Relaxed surfaces of YSr2S3 (C2/m)

Miller indices refer to the conventional cell with roughly a = 7.1 Å, b = 12.3 Å, c = 7.1 Å, beta = 109.5°. A slab's termination, or an adsorbate's site, needn't be the most stable one. Unless it was free, the lattice is the bulk crystal's, which may come from another functional.

A (10-1) slab (24 S, 16 Sr and 8 Y atoms), relaxed in r2SCAN+rVV10:
48
Lattice="8.2455 0 0 0 12.2883 0 0 0 24.3183" pbc="T T F"
S 1.879 0 7.712
S 6.362 0 7.747
S 6.27 3.975 7.669
S 6.27 8.313 7.669
S 1.991 3.989 7.848
Sr 0.007 6.144 7.764
Sr 4.107 6.144 7.777
S 1.991 8.3 7.848
Sr 4.119 1.994 7.866
Sr 4.119 10.294 7.866
Y 0.008 2.027 8.059
Y 0.008 10.261 8.059
S 0.128 6.144 10.649
S 3.956 6.144 10.636
Sr 2.054 0 10.744
Sr 6.141 0 10.744
S 0.028 2.119 10.691
Y 2.049 4.087 10.713
Sr 6.152 4.142 10.683
Sr 6.152 8.146 10.683
Y 2.049 8.201 10.713
S 0.028 10.169 10.691
S 4.046 2.121 10.787
S 4.046 10.167 10.787
S 2.064 4.023 13.531
S 2.064 8.265 13.531
Sr 8.203 2.002 13.636
Y 4.06 2.057 13.605
S 6.082 4.025 13.628
Sr 4.055 6.144 13.574
Sr 8.214 6.144 13.574
S 6.082 8.263 13.628
Y 4.06 10.231 13.605
Sr 8.203 10.286 13.636
S 2.154 0 13.682
S 5.982 0 13.669
Y 6.102 4.117 16.259
Y 6.102 8.171 16.259
Sr 2.003 0 16.542
S 4.119 2.155 16.47
Sr 1.99 4.15 16.452
Sr 1.99 8.139 16.452
S 4.119 10.133 16.47
Sr 6.102 0 16.554
S 8.085 2.169 16.65
S 4.23 6.144 16.606
S 7.993 6.144 16.572
S 8.085 10.119 16.65

A (10-1) slab with S3Y beyond the crystal's formula (48 S, 30 Sr and 16 Y atoms), relaxed in r2SCAN+rVV10:
94
Lattice="12.2883 0 0 0 16.491 0 0 0 24.3183" pbc="T T F"
S 3.828 10.064 7.634
S 8.46 10.064 7.634
S 3.993 1.955 7.693
S 8.295 1.955 7.693
S 0 6.3 7.705
Sr 6.144 8.31 7.659
S 0 14.616 7.727
Sr 6.144 16.361 7.736
S 0 1.92 7.781
Sr 6.144 4.112 7.767
S 0 10.105 7.752
Sr 2.072 12.349 7.783
Sr 10.217 12.349 7.783
Sr 2.017 4.107 7.871
Sr 10.271 4.107 7.871
S 4.011 6.227 7.85
S 8.278 6.227 7.85
S 3.86 14.6 7.948
S 8.429 14.6 7.948
Y 2.017 8.185 8.039
Y 10.272 8.185 8.039
Y 2.009 0.03 8.097
Y 10.28 0.03 8.097
S 6.144 4.283 10.635
S 6.144 8.119 10.591
Sr 4.178 10.365 10.57
Sr 8.11 10.365 10.57
Sr 4.144 2.092 10.698
Sr 8.145 2.092 10.698
Y 4.095 6.19 10.703
Y 8.193 6.19 10.703
S 2.126 8.212 10.68
S 10.163 8.212 10.68
Sr 0 10.341 10.722
S 6.144 12.582 10.654
Sr 0 14.432 10.74
Y 4.113 14.437 10.699
Y 8.175 14.437 10.699
S 6.144 16.366 10.662
S 2.113 16.467 10.748
S 10.175 16.467 10.748
Sr 0 2.12 10.795
S 2.125 4.198 10.798
S 10.164 4.198 10.798
Sr 0 6.178 10.751
S 2.129 12.441 10.772
S 10.159 12.441 10.772
S 4.02 6.184 13.52
S 8.269 6.184 13.52
Sr 6.144 8.261 13.523
S 4.015 14.432 13.547
S 8.273 14.432 13.547
Sr 6.144 0.041 13.596
S 4.019 2.17 13.639
S 8.27 2.17 13.639
Y 2.049 4.191 13.615
Sr 6.144 4.204 13.567
Y 10.239 4.191 13.615
Sr 2.001 8.289 13.621
Sr 10.288 8.289 13.621
S 4.031 10.405 13.57
S 8.257 10.405 13.57
Y 2.031 12.436 13.619
Sr 6.144 12.441 13.578
Y 10.257 12.436 13.619
Sr 1.966 0.016 13.749
Sr 10.323 0.016 13.749
S 0 2.263 13.727
S 0 6.099 13.683
S 0 10.506 13.656
S 0 14.291 13.665
Y 4.135 10.352 16.221
Y 8.153 10.352 16.221
Y 4.127 2.196 16.279
Y 8.161 2.196 16.279
Sr 4.127 6.275 16.448
Sr 8.161 6.275 16.448
S 2.285 12.273 16.37
S 10.004 12.273 16.37
S 2.134 4.155 16.468
S 10.155 4.155 16.468
S 6.144 8.462 16.538
Sr 4.072 14.523 16.536
Sr 8.216 14.523 16.536
S 6.144 0.277 16.566
S 6.144 4.081 16.613
Sr 0 6.27 16.551
S 2.151 8.427 16.626
S 10.137 8.427 16.626
Sr 0 10.512 16.582
S 6.144 12.257 16.591
S 2.316 0.318 16.684
S 9.972 0.318 16.684
Sr 0 2.072 16.66

A (10-1) slab with S3Y beyond the crystal's formula (24 S, 14 Sr and 8 Y atoms), relaxed in r2SCAN+rVV10:
46
Lattice="8.2455 0 0 0 12.2883 0 0 0 24.3183" pbc="T T F"
S 1.943 0 7.709
S 6.435 3.856 7.664
Sr 0.055 6.144 7.652
S 6.435 8.432 7.664
S 6.345 0 7.782
Sr 4.159 2.099 7.773
Sr 4.159 10.189 7.773
S 1.926 3.89 7.958
S 1.926 8.398 7.958
Y 0.025 2.008 8.07
Y 0.025 10.28 8.07
Sr 6.124 4.183 10.587
S 0.125 6.144 10.626
Sr 6.124 8.106 10.587
Sr 2.07 0 10.735
S 0.026 2.119 10.732
Y 2.06 4.122 10.686
S 3.915 6.144 10.671
Y 2.06 8.166 10.686
S 0.026 10.169 10.732
Sr 6.138 0 10.761
S 4.051 2.133 10.782
S 4.051 10.155 10.782
S 2.058 4.011 13.537
S 2.058 8.278 13.537
S 2.194 0 13.648
Y 4.049 2.022 13.632
S 6.083 4.025 13.587
Sr 4.039 6.144 13.584
Sr 8.217 6.144 13.557
S 6.083 8.263 13.587
Y 4.049 10.266 13.632
S 5.985 0 13.692
Sr 8.231 1.962 13.732
Sr 8.231 10.327 13.732
Y 6.084 4.136 16.248
Y 6.084 8.152 16.248
S 4.183 2.254 16.36
S 4.183 10.034 16.36
Sr 1.95 4.045 16.545
S 8.01 6.144 16.537
Sr 1.95 8.244 16.545
S 4.166 6.144 16.609
Sr 6.054 0 16.667
S 7.92 2.288 16.655
S 7.92 10 16.655

A (10-1) slab with S6Sr2 beyond the crystal's formula (48 S, 30 Sr and 14 Y atoms), relaxed in r2SCAN+rVV10:
92
Lattice="8.2455 0 0 0 24.5765 0 0 0 24.3183" pbc="T T F"
Sr 4.115 1.996 7.628
S 6.023 4.222 7.642
Sr 0.053 18.379 7.588
S 6.48 20.629 7.585
Sr 4.155 22.356 7.613
S 2.065 24.365 7.618
Sr 8.21 6.026 7.709
S 6.421 16.085 7.654
Sr 4.078 6.233 7.8
S 6.294 8.35 7.78
S 1.899 12.233 7.752
S 6.333 12.236 7.808
Sr 4.147 14.347 7.788
S 6.203 24.403 7.75
Sr 4.117 10.285 7.898
S 1.886 20.604 7.934
Y 0.007 22.635 7.882
S 2.121 4.156 8.01
S 1.934 8.331 7.959
S 1.917 16.119 7.952
Y 8.231 10.255 8.134
Y 0.01 14.25 8.093
Sr 2.027 0.045 10.525
Sr 6.187 4.094 10.548
Sr 6.125 20.386 10.478
Sr 6.193 0.076 10.594
Sr 6.119 16.455 10.566
S 0.126 18.408 10.591
S 3.908 18.415 10.628
Y 2.054 20.432 10.587
S 0.024 22.453 10.599
Y 2.008 4.069 10.651
S 0.133 6.16 10.721
Y 2.054 16.382 10.672
S 4.036 22.426 10.744
S 4.024 2.128 10.756
S 0.082 2.154 10.839
S 3.929 6.179 10.76
Sr 6.153 8.135 10.765
Y 2.036 8.212 10.783
S 0.022 10.17 10.796
Sr 2.055 12.285 10.778
Sr 6.145 12.286 10.798
S 0.019 14.403 10.755
S 4.047 14.41 10.792
S 4.048 10.161 10.864
S 6.027 3.99 13.48
S 2.062 16.31 13.526
Sr 4.054 18.435 13.54
Sr 8.21 18.434 13.52
S 2.062 20.56 13.454
S 6.088 20.55 13.522
Y 4.073 22.509 13.535
S 2.086 4.016 13.562
S 2.073 8.295 13.574
Y 4.055 14.339 13.646
S 6.09 16.317 13.563
Sr 8.202 22.585 13.554
S 2.18 24.542 13.558
S 5.976 24.561 13.597
Y 4.101 2.075 13.668
Sr 8.162 6.068 13.725
S 6.085 8.267 13.72
Y 4.056 10.289 13.731
S 2.202 12.306 13.691
S 5.984 12.313 13.728
Sr 8.167 2.05 13.77
Sr 4.083 6.099 13.794
Sr 8.23 10.334 13.84
Sr 8.236 14.266 13.753
Y 6.099 16.471 16.225
Y 6.124 20.466 16.184
S 3.989 1.988 16.309
Y 6.103 8.086 16.437
S 4.224 10.117 16.384
S 4.193 14.602 16.366
Sr 1.993 20.435 16.42
S 4.176 22.39 16.359
Sr 1.962 16.374 16.53
S 8.022 18.485 16.51
S 8.061 22.37 16.538
Sr 2.032 24.487 16.518
Sr 6.145 0.118 16.609
S 8.152 6.318 16.568
S 4.21 18.488 16.566
S 0.087 1.922 16.677
Sr 1.994 4.148 16.691
S 4.045 6.356 16.701
Sr 1.954 8.365 16.705
S 7.875 10.091 16.733
Sr 6.057 12.342 16.731
S 7.934 14.636 16.665

A (10-1) slab with S6Sr4 beyond the crystal's formula (48 S, 32 Sr and 14 Y atoms), relaxed in r2SCAN+rVV10:
94
Lattice="12.2883 0 0 0 16.491 0 0 0 24.3183" pbc="T T F"
S 8.287 1.935 7.711
S 3.914 1.975 7.668
S 12.061 6.259 7.674
Sr 6.013 8.267 7.672
S 8.274 10.216 7.657
S 12.09 10.252 7.745
S 4.2 10.481 7.651
Sr 6.184 12.456 7.742
S 12.282 14.627 7.719
Sr 6.102 0.006 7.789
S 12.278 1.9 7.763
Sr 6.171 4.084 7.793
Sr 10.218 4.105 7.845
Sr 1.955 4.257 7.76
Sr 1.993 12.257 7.76
Sr 10.235 12.403 7.823
S 8.237 6.271 7.883
Y 10.278 8.265 7.95
S 3.94 14.53 7.888
S 8.292 14.571 7.872
S 4.15 6.066 7.961
Y 2.001 0.005 8.06
Y 10.254 0.009 8.087
Sr 0.037 6.252 10.616
S 6.145 8.112 10.634
S 10.152 8.218 10.623
Sr 4.125 10.313 10.571
Sr 8.13 10.352 10.647
S 6.144 12.563 10.643
Sr 4.129 2.104 10.669
Sr 8.155 2.077 10.73
S 6.161 4.285 10.706
Y 4.081 6.23 10.65
Y 8.185 6.194 10.708
Sr 0.058 10.296 10.651
Sr 12.281 14.428 10.743
Y 4.095 14.456 10.718
Y 8.202 14.47 10.733
S 6.134 16.377 10.7
S 2.106 16.461 10.707
S 10.181 16.469 10.727
Sr 12.275 2.109 10.75
S 2.11 4.225 10.773
S 10.166 4.216 10.804
S 2.18 8.186 10.774
S 10.163 12.445 10.78
S 2.13 12.45 10.768
S 3.964 2.196 13.545
S 4.034 6.157 13.545
S 8.266 6.165 13.514
S 4.014 14.422 13.55
S 8.27 14.428 13.539
Y 10.247 4.188 13.61
S 12.271 6.096 13.612
Sr 2.015 8.278 13.649
Sr 6.158 8.272 13.568
Sr 10.278 8.305 13.588
S 4.038 10.412 13.612
S 8.252 10.403 13.591
S 0.01 10.495 13.618
Y 2.049 12.417 13.6
Sr 6.152 12.444 13.575
Y 10.231 12.402 13.585
Sr 10.302 0.03 13.672
Sr 2.019 0.069 13.747
Sr 6.086 0.085 13.667
S 8.28 2.163 13.696
S -0.001 2.269 13.685
Sr 6.107 4.13 13.702
Y 2.063 4.152 13.668
S 0 14.31 13.675
Y 8.178 10.373 16.232
Y 4.143 10.377 16.258
Y 8.154 2.116 16.369
S 10.196 4.111 16.435
S 1.994 4.315 16.357
S 2.204 12.342 16.43
S 10.14 12.302 16.446
Sr 8.214 6.277 16.473
Sr 12.262 6.298 16.525
Sr 0.042 10.376 16.53
Sr 8.198 14.47 16.495
S 6.342 0.13 16.574
Sr 0.131 2.115 16.646
S 6.371 4.123 16.644
Sr 4.189 6.124 16.558
S 2.23 8.406 16.65
S 10.145 8.446 16.607
S 6.154 8.481 16.555
S 6.151 12.246 16.599
Sr 12.248 14.417 16.577
Sr 4.151 14.615 16.558
S 10.159 0.165 16.661
S 1.944 16.392 16.667

A (10-1) slab with S6Sr4 beyond the crystal's formula (24 S, 16 Sr and 6 Y atoms), relaxed in r2SCAN+rVV10:
46
Lattice="8.2455 0 0 0 12.2883 0 0 0 24.3183" pbc="T T F"
S 6.01 4.14 7.629
Sr 4.09 1.975 7.666
Sr 8.198 5.955 7.671
Sr 4.074 6.168 7.746
S 6.309 8.245 7.709
S 1.968 12.049 7.678
Sr 4.101 10.166 7.775
S 6.211 12.076 7.773
S 1.893 8.23 7.929
S 2.112 4.095 8.001
Y 8.211 10.306 7.954
Sr 6.183 4.078 10.537
Sr 2.009 0.047 10.601
Sr 6.198 0.081 10.646
Y 2.004 4.054 10.649
S 0.022 10.159 10.647
S 0.123 6.137 10.693
S 3.933 6.161 10.711
Sr 6.151 8.124 10.682
Y 2.033 8.166 10.715
S 4.021 2.113 10.762
S 4.029 10.15 10.814
S 0.074 2.149 10.85
S 6.036 3.995 13.468
S 2.08 8.283 13.505
S 5.987 0.008 13.626
S 2.088 4.031 13.557
Y 4.077 10.267 13.604
Sr 8.204 10.308 13.637
S 2.176 12.271 13.607
Y 4.106 2.091 13.669
Sr 4.1 6.097 13.717
Sr 8.157 6.063 13.672
S 6.087 8.274 13.671
Sr 8.172 2.066 13.781
S 3.998 2.049 16.317
Y 6.144 8.127 16.364
S 4.217 10.202 16.389
S 8.144 6.357 16.545
Sr 2.009 8.266 16.543
Sr 6.157 0.189 16.647
S 4.141 6.384 16.64
S 8.046 10.187 16.609
Sr 2.035 12.264 16.572
S 0.099 2.004 16.69
Sr 2.019 4.169 16.652
